Relaxed structures from a DFT study of the reaction Si-CH3 + HF → Si-F + CH4 of one molecule with one Si-CH3 bond in hydrogenated amorphous silicon carbonitride (SiCN:H) with 39% H (modelled as Si36N22C28H54)

They can include metastable forms, forms that only their symmetry keeps from distorting, and reference structures, such as a clean host or a free molecule. Many lattices were held, and may come from another functional. Learned potentials proposed many of the starting structures, and made any amorphous part.

A cell of the film with the gas or its products, at a minimum along the reaction's path (28 C, 1 F, 55 H, 22 N and 36 Si atoms), relaxed in r2SCAN+rVV10:
142
Lattice="11.5256 -0.1591 -0.205 -0.1579 11.5632 0.3042 -0.2046 0.3051 11.4798" pbc="T T T"
H 8.266 1.47 0.205
C 0.562 6.904 0.215
H 10.477 8.981 0.215
Si 5.953 1.931 0.349
H 0.031 3.551 0.252
C 5.896 3.784 0.264
C 5.489 7.542 0.332
Si 0.392 8.778 0.289
H 4.911 4.14 0.595
H 1.547 6.65 0.625
Si 10.8 5.587 0.73
H 5.28 6.519 0.679
H 6.649 4.246 0.913
C -0.043 4.02 1.241
N 2.216 2.069 1.525
H 10.669 3.326 1.546
N 5.67 10.315 1.562
N 1.218 9.427 1.699
Si 2.918 9.664 1.685
F 8.688 2.519 1.841
H 2.595 4.596 1.822
Si 5.576 8.593 1.918
N 5.634 1.437 1.962
H 9.002 5.95 2.047
N 9.991 6.187 2.145
H 7.82 8.219 2.052
Si 1.526 3.606 2.153
H 9.955 9.046 2.158
H 4.994 2.143 2.331
H 3.552 7.342 2.277
H 8.386 1.826 2.435
H 1.448 6.308 2.648
N 3.328 11.146 2.558
C 3.849 8.326 2.69
N 7.064 8.291 2.734
Si 5.063 11.387 2.726
H 0.003 0.495 2.832
Si 2.459 0.865 2.793
H 7.563 5.318 2.822
H 4.645 4.801 3.062
C 10.442 8.899 3.129
H 6.667 2.776 3.258
Si 0.604 9.724 3.307
H 8.279 0.885 3.417
Si 10.251 7.095 3.595
C 0.702 11.594 3.65
H 9.052 3.529 3.661
H 9.878 9.513 3.826
Si 1.462 5.807 4.042
N 3.306 1.738 4.078
C 1.192 3.919 4.099
C 6.235 2.863 4.252
Si 7.883 5.497 4.267
H 0.699 0.191 4.423
Si 5.236 4.42 4.374
Si 3.094 8.195 4.432
Si 7.575 8.517 4.358
Si 7.585 0.095 4.487
N 1.435 8.758 4.497
C 5.623 11.3 4.455
Si 4.986 1.438 4.611
C 8.716 7.094 4.638
C 9.03 3.961 4.675
N 2.843 6.478 4.848
N 8.18 10.116 4.844
Si 10.965 4.393 4.994
N 6.308 5.63 4.991
C -0.047 6.405 4.951
Si 2.528 2.979 5.146
N 6.18 8.376 5.318
H 9.033 10.123 5.397
Si 7.645 2.872 5.531
C 4 4.061 5.682
H 9.063 7.012 5.676
Si 5.381 9.862 5.698
N 7.744 1.118 5.927
Si 0.69 7.925 5.876
C 3.717 9.201 5.888
H 9.962 8.84 6.017
H 2.956 9.974 5.964
Si 6.016 6.88 6.153
Si 3.338 5.623 6.313
H 2.314 11.4 6.286
C 4.848 1.386 6.39
H 11.289 3.913 6.359
C 10.911 8.788 6.539
Si 3.151 0.746 6.931
H 0.965 1.933 6.894
C 2.016 2.251 6.879
H -0.231 9.959 6.927
Si 6.412 0.683 7.026
Si 5.028 3.155 6.962
N 4.502 6.712 6.962
C 6.867 3.631 7.063
H 7.009 4.709 7.094
H 7.091 6.816 7.182
N 1.841 7.777 7.235
C 6.038 10.432 7.336
Si 3.557 8.12 7.384
H 10.693 8.34 7.517
N 2.303 5.034 7.588
H 6.933 9.855 7.603
H 7.261 3.226 7.996
H 1.327 7.651 8.104
H 1.857 5.718 8.184
Si 2.529 3.45 8.282
N 4.222 3.088 8.497
N 6.309 1.287 8.65
Si 4.886 10.286 8.783
H 8.937 11.119 8.776
N 4.12 8.715 8.922
C 3.431 11.549 8.865
H 9.545 1.108 9.198
Si 4.618 1.527 9.153
C 9.014 0.165 9.379
H 0.929 8.925 9.424
H -0.174 10.281 9.6
Si 7.246 0.482 9.854
H 9.645 5.286 9.99
C 1.982 3.431 10.113
C 0.698 9.789 10.051
H 0.886 3.421 10.197
Si 2.175 10.922 10.212
C 5.982 10.559 10.283
H 2.306 4.432 10.453
H 9.366 11.19 10.492
H 0.407 6.922 10.631
H 2.871 7.259 10.644
Si 3.865 8.362 10.64
N 1.631 0.696 10.734
H 5.844 4.439 10.716
H 8.779 6.665 10.684
H 6.445 9.651 10.671
H 0.628 0.68 10.885
C 9.247 5.701 10.924
C 4.361 1.381 10.963
N 7.194 1.502 11.237
Si 2.531 2.029 11.32
H 8.459 5.021 11.267
H 6.256 7.777 11.306
C 3.255 9.967 11.386
Si 4.73 11.071 11.534

A cell of the film with the gas or its products, at a minimum along the reaction's path (28 C, 1 F, 55 H, 22 N and 36 Si atoms), relaxed in r2SCAN+rVV10:
142
Lattice="11.5256 -0.1591 -0.205 -0.1579 11.5632 0.3042 -0.2046 0.3051 11.4798" pbc="T T T"
N 7.433 1.133 -0.092
C 0.609 6.823 0.314
H 10.501 8.882 0.311
H -0.032 3.431 0.394
Si 0.422 8.699 0.389
Si 5.969 1.803 0.49
F 5.995 3.407 0.504
C 5.504 7.515 0.461
H 8.192 1.049 0.58
H 1.592 6.574 0.728
Si 10.829 5.523 0.827
H 5.307 6.485 0.798
C -0.066 3.933 1.37
N 2.232 2.006 1.629
H 10.643 3.283 1.718
N 5.688 10.273 1.669
N 1.234 9.361 1.801
Si 2.934 9.603 1.789
H 2.57 4.538 1.88
Si 5.594 8.552 2.037
N 5.615 1.367 2.082
H 9.015 6.014 2.074
H 7.843 8.266 2.141
N 10.017 6.143 2.23
Si 1.531 3.537 2.254
H 9.979 8.994 2.258
H 4.961 2.078 2.417
H 3.59 7.287 2.391
H 1.471 6.248 2.742
N 3.336 11.08 2.669
C 3.869 8.276 2.803
N 7.094 8.267 2.835
H 0.013 0.433 2.943
Si 2.472 0.803 2.902
H 7.574 5.272 2.857
Si 5.066 11.315 2.851
H 4.631 4.704 3.129
C 10.459 8.846 3.232
H 6.687 2.68 3.34
Si 0.621 9.664 3.412
H 8.274 0.872 3.475
H 9.055 3.428 3.703
Si 10.271 7.04 3.689
C 0.716 11.534 3.755
H 9.894 9.462 3.928
Si 1.484 5.749 4.137
N 3.326 1.67 4.186
C 1.214 3.858 4.194
C 6.249 2.796 4.329
Si 7.89 5.439 4.304
Si 5.245 4.349 4.438
H 0.714 0.125 4.529
Si 7.63 0.06 4.545
Si 3.113 8.144 4.541
Si 7.607 8.472 4.46
N 1.453 8.703 4.605
C 5.649 11.238 4.565
Si 5.014 1.372 4.714
C 9.04 3.891 4.707
C 8.729 7.026 4.721
N 2.861 6.423 4.944
N 8.212 10.066 4.945
N 6.313 5.575 5.03
C -0.029 6.342 5.039
Si 10.977 4.326 5.06
Si 2.55 2.918 5.247
N 6.207 8.325 5.41
H 9.05 10.076 5.519
Si 7.666 2.805 5.591
C 4.023 4.002 5.768
H 9.068 6.916 5.759
Si 5.414 9.809 5.803
N 7.772 1.064 6.016
Si 0.71 7.858 5.978
C 3.746 9.148 5.994
H 9.973 8.752 6.124
H 2.986 9.922 6.074
Si 6.039 6.814 6.211
H 11.272 3.84 6.43
Si 3.366 5.564 6.402
H 2.342 11.341 6.402
C 4.882 1.328 6.497
C 10.922 8.704 6.647
Si 3.182 0.693 7.038
H 0.991 1.873 7
C 2.041 2.195 6.983
Si 5.057 3.103 7.046
N 4.533 6.657 7.039
H -0.229 9.877 7.043
Si 6.456 0.633 7.129
C 6.899 3.576 7.117
H 7.044 4.654 7.136
H 7.135 6.726 7.21
N 1.867 7.717 7.334
C 6.069 10.381 7.446
Si 3.587 8.06 7.481
H 10.708 8.247 7.622
N 2.335 4.979 7.683
H 6.962 9.798 7.713
H 7.312 3.179 8.045
H 1.356 7.596 8.206
H 1.887 5.666 8.274
Si 2.558 3.398 8.381
N 4.251 3.033 8.583
N 6.357 1.249 8.77
Si 4.911 10.229 8.886
H 8.975 11.038 8.931
N 4.145 8.658 9.025
C 3.464 11.5 8.974
Si 4.655 1.484 9.248
H 9.584 1.033 9.343
H 6.537 4.824 9.29
H 6.415 6.6 9.365
H 0.963 8.873 9.522
H 5.005 5.578 9.745
H -0.153 10.216 9.709
C 6.092 5.663 9.819
C 8.889 11.658 9.83
Si 7.275 0.424 9.972
H 9.701 5.214 10.084
C 2.024 3.398 10.219
C 0.724 9.731 10.156
H 0.929 3.434 10.316
Si 2.198 10.873 10.315
C 6.004 10.506 10.39
H 2.394 4.385 10.552
H 9.388 11.123 10.648
H 0.46 6.843 10.73
Si 3.892 8.312 10.748
N 1.654 0.653 10.827
H 8.829 6.597 10.756
H 2.897 7.213 10.756
H 6.465 9.596 10.778
H 6.392 5.618 10.859
H 0.655 0.624 10.999
C 9.294 5.637 11.011
C 4.385 1.351 11.059
H 8.497 4.963 11.347
Si 2.548 1.988 11.421
H 6.274 7.765 11.446
C 3.274 9.92 11.491
Si 4.749 11.015 11.639

A cell of the film after the reaction, with the volatile product taken out (27 C, 1 F, 51 H, 22 N and 36 Si atoms), relaxed in r2SCAN+rVV10:
137
Lattice="11.5256 -0.1591 -0.205 -0.1579 11.5632 0.3042 -0.2046 0.3051 11.4798" pbc="T T T"
N 7.444 1.125 -0.101
C 0.574 6.817 0.307
H 10.507 8.905 0.312
H -0.05 3.432 0.386
F 6.02 3.418 0.422
C 5.517 7.481 0.432
Si 0.422 8.698 0.389
Si 5.983 1.814 0.469
H 8.198 1.039 0.575
H 1.556 6.55 0.714
Si 10.792 5.52 0.829
H 5.314 6.452 0.772
C 11.437 3.771 1.159
N 2.228 2.007 1.626
H 10.624 3.27 1.71
N 5.698 10.263 1.663
N 1.245 9.355 1.797
Si 2.945 9.603 1.785
H 2.55 4.542 1.865
Si 5.605 8.535 2.019
N 5.645 1.38 2.069
H 8.999 6.011 2.1
H 7.854 8.241 2.149
Si 1.516 3.537 2.246
N 10.003 6.139 2.243
H 9.985 8.989 2.257
H 4.991 2.085 2.415
H 3.584 7.284 2.377
H 1.473 6.252 2.741
N 3.352 11.088 2.656
C 3.878 8.268 2.791
N 7.096 8.252 2.835
Si 5.085 11.322 2.84
H 0.025 0.43 2.942
Si 2.482 0.805 2.896
H 7.569 5.27 2.884
H 4.652 4.723 3.14
C 10.466 8.845 3.23
H 6.704 2.687 3.358
Si 0.63 9.66 3.406
H 8.286 0.881 3.487
H 9.053 3.428 3.726
Si 10.272 7.04 3.697
C 0.729 11.529 3.751
H 9.902 9.465 3.923
Si 1.487 5.75 4.135
N 3.333 1.674 4.181
C 1.213 3.859 4.191
C 6.256 2.801 4.344
Si 7.896 5.442 4.327
H 0.728 0.117 4.526
Si 5.254 4.357 4.453
Si 3.123 8.138 4.533
Si 7.606 8.471 4.463
Si 7.636 0.067 4.55
N 1.463 8.698 4.597
C 5.655 11.245 4.56
Si 5.018 1.377 4.717
C 9.044 3.895 4.729
C 8.734 7.032 4.733
N 2.866 6.42 4.943
N 8.211 10.068 4.941
C -0.024 6.343 5.041
Si 10.982 4.329 5.068
N 6.324 5.575 5.062
Si 2.553 2.92 5.243
N 6.211 8.322 5.421
H 9.053 10.075 5.51
Si 7.668 2.814 5.617
C 4.025 4.003 5.772
H 9.073 6.931 5.771
Si 5.417 9.812 5.8
N 7.774 1.068 6.026
Si 0.717 7.861 5.973
C 3.75 9.146 5.987
H 9.984 8.766 6.114
H 2.987 9.917 6.064
Si 6.042 6.817 6.238
H 11.286 3.844 6.436
Si 3.365 5.564 6.406
H 2.348 11.34 6.398
C 4.882 1.331 6.5
C 10.933 8.717 6.637
Si 3.184 0.692 7.036
H 0.994 1.872 6.997
C 2.044 2.195 6.98
H -0.214 9.889 7.027
Si 6.455 0.634 7.131
Si 5.056 3.106 7.054
C 6.895 3.584 7.148
N 4.53 6.653 7.053
H 7.032 4.663 7.179
H 7.119 6.739 7.263
N 1.869 7.719 7.331
C 6.069 10.383 7.442
Si 3.587 8.061 7.479
H 10.717 8.266 7.614
N 2.327 4.977 7.681
H 6.962 9.8 7.708
H 7.29 3.186 8.084
H 1.356 7.595 8.201
H 1.887 5.665 8.277
Si 2.557 3.397 8.381
N 4.25 3.037 8.591
N 6.354 1.244 8.771
Si 4.914 10.229 8.883
H 8.974 11.033 8.911
N 4.146 8.659 9.02
C 3.465 11.498 8.973
Si 4.654 1.483 9.248
H 9.586 1.027 9.322
H 0.974 8.863 9.524
H -0.143 10.206 9.704
C 8.892 11.652 9.811
Si 7.281 0.417 9.964
H 9.598 5.215 10.104
C 2.017 3.391 10.217
C 0.733 9.722 10.155
H 0.922 3.417 10.313
Si 2.205 10.867 10.314
C 6.01 10.501 10.385
H 2.38 4.379 10.551
H 9.395 11.117 10.627
H 0.414 6.843 10.721
H 2.886 7.217 10.749
Si 3.894 8.306 10.74
N 1.661 0.644 10.831
H 8.803 6.643 10.78
H 6.467 9.59 10.775
H 0.662 0.612 11.006
C 9.224 5.661 11.034
C 4.389 1.349 11.059
Si 2.55 1.985 11.42
H 8.4 5.028 11.388
H 6.283 7.722 11.403
C 3.286 9.915 11.488
Si 4.758 11.014 11.635

A cell of the film after the reaction, with the volatile product taken out (27 C, 1 F, 51 H, 22 N and 36 Si atoms), relaxed in r2SCAN+rVV10:
137
Lattice="11.5256 -0.1591 -0.205 -0.1579 11.5632 0.3042 -0.2046 0.3051 11.4798" pbc="T T T"
N 7.447 1.124 -0.101
C 0.579 6.814 0.307
H 10.51 8.899 0.314
H -0.04 3.439 0.381
F 6.021 3.418 0.426
C 5.521 7.479 0.434
Si 0.426 8.694 0.39
Si 5.986 1.813 0.469
H 8.194 1.025 0.582
H 1.563 6.546 0.71
Si 10.795 5.52 0.831
H 5.316 6.452 0.776
C 11.439 3.771 1.157
N 2.23 2.006 1.626
H 10.625 3.264 1.7
N 5.702 10.263 1.663
N 1.249 9.353 1.798
Si 2.949 9.602 1.785
H 2.551 4.541 1.864
Si 5.609 8.535 2.02
N 5.651 1.378 2.069
H 9.002 6.037 2.09
H 7.859 8.261 2.149
Si 1.518 3.536 2.246
N 10.007 6.141 2.246
H 9.987 8.991 2.261
H 5.002 2.086 2.419
H 3.588 7.284 2.378
H 1.476 6.252 2.742
N 3.356 11.088 2.655
C 3.883 8.268 2.792
N 7.102 8.256 2.835
Si 5.089 11.321 2.84
H 0.028 0.428 2.944
Si 2.485 0.803 2.897
H 7.572 5.269 2.884
H 4.655 4.72 3.14
C 10.469 8.845 3.234
H 6.709 2.684 3.36
Si 0.634 9.659 3.408
H 8.289 0.879 3.487
H 9.057 3.428 3.726
Si 10.276 7.041 3.699
C 0.733 11.528 3.752
H 9.907 9.467 3.928
Si 1.49 5.749 4.135
N 3.336 1.672 4.181
C 1.216 3.858 4.191
C 6.259 2.8 4.345
Si 7.9 5.441 4.327
H 0.733 0.116 4.527
Si 5.258 4.355 4.453
Si 3.127 8.137 4.534
Si 7.61 8.47 4.464
Si 7.638 0.066 4.551
N 1.467 8.697 4.598
C 5.658 11.244 4.56
Si 5.02 1.375 4.718
C 9.048 3.894 4.729
C 8.738 7.032 4.735
N 2.87 6.418 4.943
N 8.213 10.067 4.944
C -0.02 6.342 5.042
Si 10.985 4.327 5.068
N 6.328 5.573 5.063
Si 2.557 2.918 5.243
N 6.214 8.32 5.421
H 9.051 10.073 5.52
Si 7.671 2.813 5.618
C 4.028 4.001 5.772
H 9.075 6.931 5.774
Si 5.42 9.81 5.8
N 7.777 1.067 6.027
Si 0.721 7.859 5.974
C 3.754 9.144 5.988
H 9.992 8.772 6.11
H 2.991 9.915 6.066
Si 6.046 6.815 6.238
H 11.289 3.842 6.436
Si 3.368 5.562 6.406
H 2.352 11.338 6.397
C 4.886 1.329 6.5
C 10.938 8.716 6.638
Si 3.187 0.691 7.036
H 0.997 1.871 6.996
C 2.047 2.193 6.979
H -0.206 9.885 7.037
Si 6.458 0.633 7.131
Si 5.059 3.105 7.055
C 6.898 3.582 7.149
N 4.533 6.651 7.053
H 7.036 4.661 7.182
H 7.122 6.739 7.263
N 1.873 7.716 7.332
C 6.073 10.382 7.443
Si 3.591 8.059 7.48
H 10.714 8.258 7.611
N 2.33 4.975 7.681
H 6.965 9.799 7.708
H 7.293 3.182 8.083
H 1.36 7.591 8.202
H 1.889 5.662 8.277
Si 2.559 3.395 8.381
N 4.253 3.036 8.591
N 6.357 1.243 8.771
Si 4.917 10.228 8.883
H 8.971 11.025 8.911
N 4.15 8.656 9.021
C 3.468 11.497 8.973
Si 4.657 1.481 9.249
H 9.589 1.021 9.316
H 0.974 8.862 9.524
H -0.141 10.205 9.707
C 8.894 11.647 9.809
Si 7.284 0.415 9.965
H 9.581 5.205 10.114
C 2.014 3.385 10.215
C 0.735 9.72 10.156
H 0.918 3.398 10.306
Si 2.207 10.865 10.315
C 6.012 10.499 10.385
H 2.364 4.378 10.552
H 9.399 11.113 10.624
H 0.415 6.841 10.721
H 2.89 7.215 10.749
Si 3.898 8.304 10.741
N 1.664 0.642 10.832
H 8.837 6.668 10.772
H 6.469 9.587 10.774
H 0.665 0.61 11.007
C 9.224 5.676 11.039
C 4.392 1.348 11.059
Si 2.552 1.983 11.42
H 8.379 5.076 11.401
H 6.287 7.718 11.406
C 3.289 9.913 11.488
Si 4.76 11.013 11.635

A cell of the film after the gas was taken out (28 C, 54 H, 22 N and 36 Si atoms), relaxed in r2SCAN+rVV10:
140
Lattice="11.5256 -0.1591 -0.205 -0.1579 11.5632 0.3042 -0.2046 0.3051 11.4798" pbc="T T T"
H 11.468 3.328 0.093
C 0.579 6.871 0.228
H 10.491 8.941 0.227
C 5.892 3.78 0.255
Si 0.41 8.749 0.304
Si 5.94 1.929 0.368
C 5.505 7.545 0.35
H 8.14 1.084 0.51
H 4.901 4.144 0.559
H 1.562 6.612 0.638
Si 10.794 5.577 0.742
H 5.295 6.523 0.702
H 6.631 4.257 0.91
C 11.427 3.826 1.071
N 2.209 2.056 1.537
H 10.612 3.326 1.62
N 5.68 10.323 1.575
N 1.228 9.409 1.713
Si 2.928 9.656 1.699
H 2.54 4.59 1.782
Si 5.591 8.601 1.935
N 5.618 1.441 1.975
H 8.988 6.064 2.006
N 9.991 6.194 2.15
H 7.84 8.318 2.062
Si 1.502 3.585 2.16
H 9.972 9.044 2.168
H 3.574 7.338 2.292
H 4.983 2.147 2.351
N 3.333 11.138 2.573
H 1.46 6.303 2.655
C 3.864 8.323 2.705
N 7.083 8.315 2.748
Si 5.068 11.387 2.746
Si 2.465 0.856 2.81
H 7.559 5.33 2.804
H 0.007 0.485 2.857
H 4.633 4.785 3.065
C 10.449 8.899 3.143
H 6.689 2.732 3.276
Si 0.613 9.715 3.321
H 8.273 0.939 3.407
H 9.035 3.48 3.645
Si 10.257 7.094 3.607
C 0.711 11.584 3.667
H 9.883 9.518 3.835
Si 1.472 5.801 4.049
N 3.316 1.729 4.094
C 1.198 3.911 4.104
Si 7.882 5.496 4.249
C 6.239 2.856 4.26
H 0.71 0.173 4.441
Si 5.239 4.411 4.375
Si 3.107 8.192 4.447
Si 7.591 8.528 4.377
Si 7.618 0.123 4.466
N 1.446 8.751 4.511
C 5.638 11.301 4.47
Si 5 1.429 4.631
C 9.027 3.949 4.647
C 8.72 7.087 4.646
N 2.85 6.473 4.858
N 8.195 10.123 4.858
Si 10.967 4.382 4.982
N 6.31 5.629 4.981
C -0.04 6.395 4.953
Si 2.536 2.971 5.157
N 6.195 8.376 5.333
H 9.041 10.133 5.421
Si 7.649 2.867 5.536
C 4.008 4.055 5.69
H 9.064 6.99 5.683
Si 5.4 9.867 5.711
N 7.754 1.123 5.944
Si 0.701 7.913 5.886
C 3.734 9.198 5.902
H 9.97 8.825 6.03
H 2.97 9.969 5.979
Si 6.026 6.874 6.153
Si 3.347 5.617 6.322
H 2.329 11.395 6.299
C 4.863 1.383 6.413
H 11.272 3.898 6.35
C 10.918 8.767 6.553
Si 3.163 0.741 6.946
H 0.974 1.924 6.906
C 2.024 2.245 6.891
Si 6.435 0.687 7.049
Si 5.036 3.155 6.973
N 4.514 6.705 6.968
H -0.225 9.936 6.954
C 6.875 3.637 7.068
H 7.013 4.716 7.099
H 7.103 6.797 7.179
N 1.854 7.769 7.243
Si 3.571 8.114 7.394
C 6.052 10.436 7.355
H 10.698 8.308 7.526
N 2.309 5.029 7.597
H 6.946 9.855 7.62
H 7.273 3.234 8
H 1.34 7.651 8.114
H 1.864 5.715 8.19
Si 2.534 3.446 8.294
N 4.228 3.087 8.509
N 6.328 1.297 8.687
Si 4.897 10.281 8.796
H 8.943 11.079 8.839
N 4.132 8.708 8.935
C 3.441 11.543 8.879
H 9.565 1.074 9.244
Si 4.625 1.525 9.166
C 9.023 0.14 9.432
H 0.954 8.905 9.44
H -0.164 10.249 9.616
Si 7.255 0.479 9.891
H 9.645 5.296 9.994
C 1.984 3.431 10.127
C 0.713 9.767 10.067
H 0.888 3.438 10.215
Si 2.183 10.913 10.225
C 5.988 10.556 10.299
H 2.324 4.427 10.465
H 0.424 6.893 10.643
H 9.364 11.168 10.555
N 1.63 0.688 10.74
H 5.861 4.416 10.704
H 8.817 6.702 10.676
H 2.888 7.255 10.664
Si 3.88 8.359 10.655
H 6.446 9.645 10.688
H 0.628 0.663 10.894
C 9.248 5.724 10.923
C 4.356 1.383 10.972
N 7.205 1.499 11.291
Si 2.526 2.023 11.329
H 8.432 5.071 11.252
H 6.273 7.777 11.325
C 3.265 9.963 11.401
Si 4.735 11.072 11.548

A cell of the film with the gas or its products, at a minimum along the reaction's path (28 C, 1 F, 55 H, 22 N and 36 Si atoms), relaxed in r2SCAN+rVV10:
142
Lattice="11.2074 -0.1609 0 -0.1613 11.5685 -0.4409 -0.002 -0.445 11.0987" pbc="T T T"
C 5.554 8.361 -0.23
C 1.013 7.961 -0.148
Si 3.723 2.159 -0.005
N 8.161 6.825 0.139
H 0.089 8.481 0.146
N 3.363 3.854 0.242
C 5.634 2.396 0.343
N 6.524 10.97 0.27
Si 7.545 5.234 0.431
Si 4.695 6.86 0.44
H 6.234 0.302 0.737
H 1.551 7.647 0.741
H 10.046 10.574 0.689
N 5.792 5.465 0.832
N 9.037 10.558 0.812
H 8.585 7.282 0.944
Si 2.837 11.05 0.863
Si 5.787 9.658 1.039
Si 4.897 3.98 1.096
H 5.93 1.817 1.228
N 3.178 1.217 1.338
H 9.378 3.962 1.415
H 0.615 11.294 1.429
N 4.267 10.242 1.682
C 8.476 4.421 1.838
H 3.064 8.071 1.763
H 0.315 2.256 1.923
C 3.7 7.207 1.951
C 1.394 10.769 1.989
N 7.043 9.102 2.075
H 1.103 9.714 2.08
H 3.063 6.339 2.153
H 7.884 3.614 2.291
Si 8.543 9.891 2.376
H 6.219 5.707 2.467
H 0.237 4.78 2.625
H 8.76 5.1 2.644
H 6.885 8.264 2.631
H 10.421 11.024 2.62
H 9.515 8.806 2.695
C 4.277 3.627 2.789
H 4.284 7.434 2.839
Si 3.452 1.952 2.951
H 3.573 4.433 3.032
H 5.706 1.255 3.331
Si 0.428 2.565 3.376
F 6.622 5.768 3.352
Si 4.431 10.747 3.355
N 0.483 4.284 3.475
H 5.054 3.641 3.555
C 4.753 0.981 3.803
H 1.227 7.254 3.814
H 5.651 7.574 3.853
N 8.456 10.872 3.917
H 9.381 2.171 4.009
C 1.963 1.782 4.113
Si 1.728 -0.14 4.184
N 10.267 1.725 4.248
H 3.805 6.147 4.186
N 5.782 10.13 4.316
N 2.942 10.541 4.272
Si 10.199 -0.006 4.363
H 7.131 1.932 4.67
C 1.291 6.864 4.841
H 5.004 4.703 4.92
N 0.206 11.176 4.852
Si 0.519 5.149 4.968
H 9.365 5.737 4.998
Si 5.683 8.512 4.97
Si 7.098 11.109 5.016
Si 3.113 6.83 5.274
H 8.132 8.222 5.277
H 0.725 7.564 5.471
Si 4.972 1.297 5.618
C 6.831 1.385 5.573
C 10.01 5.161 5.674
H 9.561 4.171 5.805
C 3.995 8.418 5.823
Si 2.193 2.566 5.872
H 7.221 4.518 5.89
C 7.277 7.975 5.922
Si 3.368 10.2 5.91
N 1.529 4.184 5.997
H 7.21 6.881 5.996
Si 4.832 4.398 6.342
H 9.497 1.908 6.532
C 4 2.662 6.453
H 10 5.665 6.648
N 4.65 -0.067 6.73
C 6.683 4.175 6.786
H 0.159 2.197 6.929
C 3.654 5.839 6.876
C 7.277 10.677 6.906
Si 0.721 -0.095 7.007
Si 7.211 2.375 7.096
C 1.115 1.707 7.162
C 2.036 10.453 7.185
H 1.592 9.465 7.342
Si 2.048 5.047 7.419
Si 4.178 7.534 7.432
H 10.119 9.743 7.416
C 8.963 1.89 7.489
H 6.997 4.845 7.594
Si 7.177 8.884 7.552
C 10.311 10.802 7.645
H 1.066 6.141 7.681
Si 5.837 -0.156 8.006
N 5.668 8.152 8.055
Si 8.817 0.146 8.213
H 9.518 2.503 8.208
Si 4.441 2.288 8.268
C 6.136 1.609 8.435
H 10.744 10.791 8.661
N 2.041 3.99 8.813
N 3.271 8.139 8.829
H 0.699 8.782 8.771
Si 2.946 11.048 8.79
Si 1.581 2.291 8.854
N 4.664 3.87 8.937
C 4.765 10.614 8.995
H 7.705 4.091 9.158
H 6.937 6.267 9.155
H 9.128 8.628 9.214
H 5.596 4.119 9.251
C 8.051 8.848 9.311
C 3.134 1.346 9.366
Si 4.814 8.805 9.398
H 3.374 6.643 9.68
Si 1.836 8.627 9.707
H 0.465 2.093 9.826
Si 3.333 4.343 9.912
C 8.361 0.479 10.053
Si 6.976 1.881 10.087
C 7.844 3.586 10.119
Si 7.231 7.35 10.132
H 8.932 3.425 10.175
H 5.152 -0.323 10.297
N 2.363 10.198 10.303
N 3.536 5.922 10.389
H 0.705 6.611 10.41
H 9.27 0.951 10.471
Si 8.002 10.407 10.527
